Relaxed surfaces of Sm4PdCu3 (Pmm2)

Miller indices refer to the conventional cell with roughly a = 3.9 Å, b = 4.5 Å, c = 10.6 Å. A slab's termination, or an adsorbate's site, needn't be the most stable one. Unless it was free, the lattice is the bulk crystal's, which may come from another functional.

A (001) slab with CO added as an adsorbate (1 C, 12 Cu, 1 O, 4 Pd and 16 Sm atoms), relaxed in r2SCAN with the first 16 atoms held:
34
Lattice="7.6729 4.5343 0 -7.6729 4.5343 0 0 0 23.6056" pbc="T T F"
Sm -1.918 2.267 6.542
Sm 1.918 2.267 6.542
Sm -1.918 6.801 6.542
Sm 1.918 6.801 6.542
Pd 0 0 7.211
Pd -3.836 4.534 7.211
Pd 0 4.534 7.211
Pd 3.836 4.534 7.211
Cu -3.836 2.267 8.713
Cu 0 2.267 8.713
Cu 3.836 2.267 8.713
Cu 0 6.801 8.713
Sm -5.755 4.534 9.4
Sm -1.918 4.534 9.4
Sm 1.918 4.534 9.4
Sm 5.755 4.534 9.4
Sm 0.105 2.276 11.626
Sm 3.712 6.817 11.601
Sm -3.826 6.804 11.827
Sm -0.009 6.78 11.77
Cu -1.935 4.548 12.448
Cu 5.751 4.493 12.405
Cu -5.743 4.526 12.587
Cu 1.935 4.534 12.648
Cu -1.94 2.228 13.438
Cu 1.93 2.267 13.9
Cu -1.888 6.809 13.885
Cu 1.778 6.792 13.902
Sm -0.102 0.135 14.588
Sm -3.746 4.278 14.726
Sm -0.157 4.346 14.707
Sm 4.001 4.86 14.735
C -2.263 2.2 15.382
O -1.905 3.387 15.94

A (001) slab (12 Cu, 4 Pd and 16 Sm atoms), relaxed in r2SCAN with the first 16 atoms held:
32
Lattice="7.6729 4.5343 0 -7.6729 4.5343 0 0 0 23.6056" pbc="T T F"
Sm -1.918 2.267 6.542
Sm 1.918 2.267 6.542
Sm -1.918 6.801 6.542
Sm 1.918 6.801 6.542
Pd 0 0 7.211
Pd -3.836 4.534 7.211
Pd 0 4.534 7.211
Pd 3.836 4.534 7.211
Cu -3.836 2.267 8.713
Cu 0 2.267 8.713
Cu 3.836 2.267 8.713
Cu 0 6.801 8.713
Sm -5.755 4.534 9.4
Sm -1.918 4.534 9.4
Sm 1.918 4.534 9.4
Sm 5.755 4.534 9.4
Sm -3.828 2.265 11.706
Sm 0.01 2.265 11.706
Sm -3.825 6.801 11.71
Sm 0.011 6.8 11.707
Cu -5.737 4.533 12.496
Cu -1.908 4.532 12.498
Cu 1.935 4.532 12.498
Cu 5.766 4.533 12.499
Cu -1.903 2.266 13.85
Cu 1.931 2.266 13.851
Cu -1.906 6.8 13.853
Cu 1.936 6.8 13.854
Sm -7.653 4.528 14.564
Sm -3.822 4.532 14.569
Sm 0.017 4.534 14.564
Sm 3.851 4.538 14.57
